Relaxed structures: I41/amd NbBO4(110) on P41212 MgAs4(101)

4 cells of NbBO4(110) on 1 of MgAs4(101), with [001] along [010]; the film is strained by −1.5% and −4.8% in the plane and +3.8% along its normal. The learned potential PET-MAD placed the film on the substrate, for up to three pairs of terminations. DFT then relaxed up to 6 Å on each side of the interface, with the rest of the substrate held and the rest of the film rigid, and the same atoms of each slab alone.

The interface (As80B32Mg20Nb32O128), relaxed in r2SCAN+rVV10:
292
Lattice="5.4005 0 0 0 16.7407 0 0 0 57.6" pbc="T T F"
As 5.225 2.978 6.757
Mg 0.984 0.729 7.043
As 3.163 6.896 7.489
As 4.896 15.334 7.543
Mg 1.516 4.723 7.774
As 0.354 9.462 7.958
As 3.266 0.215 8.31
As 5.265 11.658 8.441
As 1.867 12.971 8.883
As 4.599 2.192 8.986
As 4.891 6.103 8.999
As 2.426 8.657 9
As 2.619 3.394 9.716
As 0.437 14.798 9.729
As 0.49 7.893 10.309
As 2.222 16.315 10.413
Mg 4.312 10.128 10.634
As 3.618 5.212 10.905
As 2.816 12.314 11.014
Mg 1.041 1.891 11.207
Mg 3.815 14.707 11.877
As 0.124 4.321 12.065
As 0.946 11.466 12.296
Mg 1.634 6.549 12.464
As 4.862 0.358 12.717
As 3.238 8.728 12.717
As 3.061 1.871 13.331
As 5.277 13.215 13.603
As 5.04 7.905 14.127
As 2.34 10.503 14.096
As 1.754 14.674 14.055
As 4.455 3.734 14.169
As 2.577 5.192 14.621
As 0.361 16.536 14.893
As 2.162 1.309 15.507
As 0.538 9.679 15.507
Mg 4.334 11.858 15.76
As 3.646 6.942 15.928
As 2.824 14.087 16.158
Mg 1.066 3.671 16.298
Mg 3.766 16.479 17.038
As 0.124 6.063 17.177
As 0.946 13.208 17.407
Mg 1.634 8.292 17.575
As 4.862 2.1 17.829
As 3.238 10.47 17.829
As 3.061 3.614 18.443
As 5.277 14.957 18.714
As 5.04 9.647 19.239
As 2.34 12.245 19.208
As 1.754 16.416 19.167
As 4.455 5.476 19.281
As 2.577 6.935 19.733
As 0.361 1.537 20.005
As 2.162 3.051 20.619
As 0.538 11.422 20.619
Mg 4.334 13.6 20.872
As 3.646 8.684 21.04
As 2.824 15.829 21.27
Mg 1.066 5.413 21.409
Mg 3.766 1.48 22.15
As 0.124 7.805 22.289
As 0.946 14.95 22.519
Mg 1.634 10.034 22.687
As 4.862 3.843 22.94
As 3.238 12.213 22.941
As 3.061 5.356 23.555
As 5.277 16.699 23.826
As 1.754 1.417 24.278
As 2.34 13.987 24.32
As 4.455 7.218 24.392
As 5.04 11.389 24.351
As 2.577 8.677 24.845
As 0.361 3.28 25.116
As 2.162 4.793 25.73
As 0.538 13.164 25.73
Mg 4.334 15.342 25.983
As 3.646 10.426 26.152
As 2.785 0.785 26.399
Mg 1.068 7.152 26.502
Mg 3.671 3.163 27.347
As 0.134 9.561 27.4
As 0.859 16.698 27.632
Mg 1.647 11.723 27.782
As 4.864 5.495 27.922
As 3.237 13.955 28.172
As 3.13 7.111 28.493
As 5.185 1.628 29.05
As 1.761 2.993 29.542
As 4.518 8.885 29.498
As 5.155 13.128 29.522
As 2.162 15.717 29.482
As 0.463 5.018 30.064
As 2.512 10.155 30.052
As 3.063 12.367 30.464
As 1.959 6.775 30.57
Mg 3.992 0.176 31.024
As 0.481 14.882 31.008
As 3.245 2.794 31.44
Mg 3.93 5.585 31.756
O 3.736 15.968 32.862
O 3.911 7.323 32.982
O 1.114 11.513 33.023
O 0.89 3.15 33.059
O 1.625 8.551 33.147
O 4.272 12.726 33.12
O 1.523 0.314 33.196
O 4.313 4.582 33.353
B 2.741 7.861 33.83
B 5.39 12.05 33.825
B 2.655 16.337 33.83
B 5.317 3.726 33.935
Nb 2.579 3.584 33.975
Nb 2.684 12.04 34.008
Nb 5.398 16.251 34.013
Nb 0.08 7.867 34.062
O 1.801 15.313 34.536
O 1.847 6.893 34.559
O 4.497 11.108 34.594
O 4.435 2.756 34.651
O 3.569 0.222 34.81
O 3.609 8.615 34.753
O 0.877 12.817 34.766
O 0.893 4.406 34.862
O 2.235 2.259 35.398
O 5.027 6.506 35.421
O 2.295 10.699 35.422
O 4.981 14.862 35.364
O 0.378 0.7 35.541
O 3.108 4.911 35.54
O 0.43 9.122 35.511
O 3.1 13.302 35.486
Nb 4.019 1.583 36.23
Nb 1.379 5.735 36.248
B 4.048 5.742 36.247
Nb 4.046 9.943 36.23
Nb 1.344 14.134 36.211
B 4.042 14.133 36.234
B 1.317 1.55 36.267
B 1.356 9.964 36.264
O 0.387 2.367 37.003
O 3.118 6.579 36.997
O 0.398 10.752 36.995
O 4.984 13.408 37.048
O 3.098 14.936 36.975
O 2.27 0.845 37.086
O 4.992 5.035 37.083
O 2.29 9.228 37.067
O 4.44 0.265 37.737
O 3.624 2.923 37.703
O 1.747 4.454 37.749
O 0.941 7.113 37.707
O 4.454 8.64 37.723
O 3.637 11.295 37.701
O 1.746 12.819 37.721
O 0.929 15.477 37.694
B 2.691 3.676 38.516
Nb 5.391 3.676 38.516
Nb 2.691 7.861 38.516
B 5.391 7.861 38.516
B 2.691 12.046 38.516
Nb 5.391 12.046 38.516
Nb 2.691 16.231 38.516
B 5.391 16.231 38.516
O 0.928 0.267 39.311
O 1.753 2.908 39.319
O 3.629 4.452 39.311
O 4.453 7.093 39.319
O 0.928 8.637 39.311
O 1.753 11.278 39.319
O 3.629 12.822 39.311
O 4.453 15.463 39.319
O 3.102 0.816 39.993
O 4.979 2.357 40
O 0.402 5.001 39.993
O 2.279 6.542 40
O 3.102 9.186 39.993
O 4.979 10.728 40
O 0.402 13.371 39.993
O 2.279 14.913 40
Nb 1.341 1.584 40.798
B 4.04 1.583 40.798
B 1.34 5.768 40.798
Nb 4.042 5.769 40.798
Nb 1.341 9.955 40.798
B 4.04 9.953 40.798
B 1.34 14.138 40.798
Nb 4.042 14.14 40.798
O 4.983 0.828 41.601
O 3.099 2.332 41.606
O 2.283 5.013 41.601
O 0.398 6.517 41.606
O 4.983 9.198 41.601
O 3.099 10.702 41.606
O 2.283 13.383 41.601
O 0.398 14.887 41.606
O 1.748 0.239 42.267
O 0.932 2.921 42.272
O 4.448 4.424 42.267
O 3.632 7.106 42.272
O 1.748 8.609 42.267
O 0.932 11.292 42.272
O 4.448 12.794 42.267
O 3.632 15.477 42.272
Nb 2.691 3.676 43.077
B 5.391 3.676 43.077
B 2.691 7.861 43.077
Nb 5.391 7.861 43.077
Nb 2.691 12.046 43.077
B 5.391 12.046 43.077
B 2.691 16.231 43.077
Nb 5.391 16.231 43.077
O 3.629 0.267 43.872
O 4.453 2.908 43.88
O 0.928 4.452 43.872
O 1.753 7.093 43.88
O 3.629 8.637 43.872
O 4.453 11.278 43.88
O 0.928 12.822 43.872
O 1.753 15.463 43.88
O 0.402 0.816 44.555
O 2.279 2.357 44.561
O 3.102 5.001 44.555
O 4.979 6.542 44.561
O 0.402 9.186 44.555
O 2.279 10.728 44.561
O 3.102 13.371 44.555
O 4.979 14.913 44.561
B 1.34 1.583 45.359
Nb 4.042 1.584 45.359
Nb 1.341 5.769 45.359
B 4.04 5.768 45.359
B 1.34 9.953 45.359
Nb 4.042 9.955 45.359
Nb 1.341 14.14 45.359
B 4.04 14.138 45.359
O 2.28 0.813 46.149
O 4.981 4.998 46.149
O 2.28 9.183 46.149
O 4.981 13.368 46.149
O 0.401 2.348 46.154
O 3.102 6.534 46.154
O 0.401 10.719 46.154
O 3.102 14.904 46.154
O 4.451 0.254 46.832
O 3.631 2.909 46.835
O 1.751 4.439 46.832
O 0.931 7.094 46.835
O 4.451 8.624 46.832
O 3.631 11.279 46.835
O 1.751 12.81 46.832
O 0.931 15.464 46.835
B 2.692 3.675 47.611
Nb 5.392 3.677 47.644
Nb 2.691 7.862 47.644
B 5.392 7.861 47.611
B 2.692 12.046 47.611
Nb 5.392 12.047 47.644
Nb 2.691 16.232 47.644
B 5.392 16.231 47.611
O 0.921 0.298 48.398
O 1.763 2.873 48.402
O 3.621 4.483 48.398
O 4.463 7.058 48.402
O 0.921 8.668 48.398
O 1.763 11.243 48.402
O 3.621 12.853 48.398
O 4.463 15.429 48.402
O 3.171 0.714 49.185
O 4.913 2.453 49.186
O 0.471 4.899 49.185
O 2.213 6.638 49.186
O 3.171 9.085 49.185
O 4.913 10.823 49.186
O 0.471 13.27 49.185
O 2.213 15.008 49.186
Nb 1.345 1.583 49.848
Nb 4.045 5.768 49.848
Nb 1.345 9.953 49.848
Nb 4.045 14.138 49.848
B 4.044 1.583 50.061
B 1.343 5.769 50.061
B 4.044 9.954 50.061
B 1.343 14.139 50.061
O 5.189 1.016 50.824
O 2.9 2.153 50.824
O 2.488 5.201 50.824
O 0.2 6.338 50.824
O 5.189 9.386 50.824
O 2.9 10.524 50.824
O 2.488 13.571 50.824
O 0.2 14.709 50.824
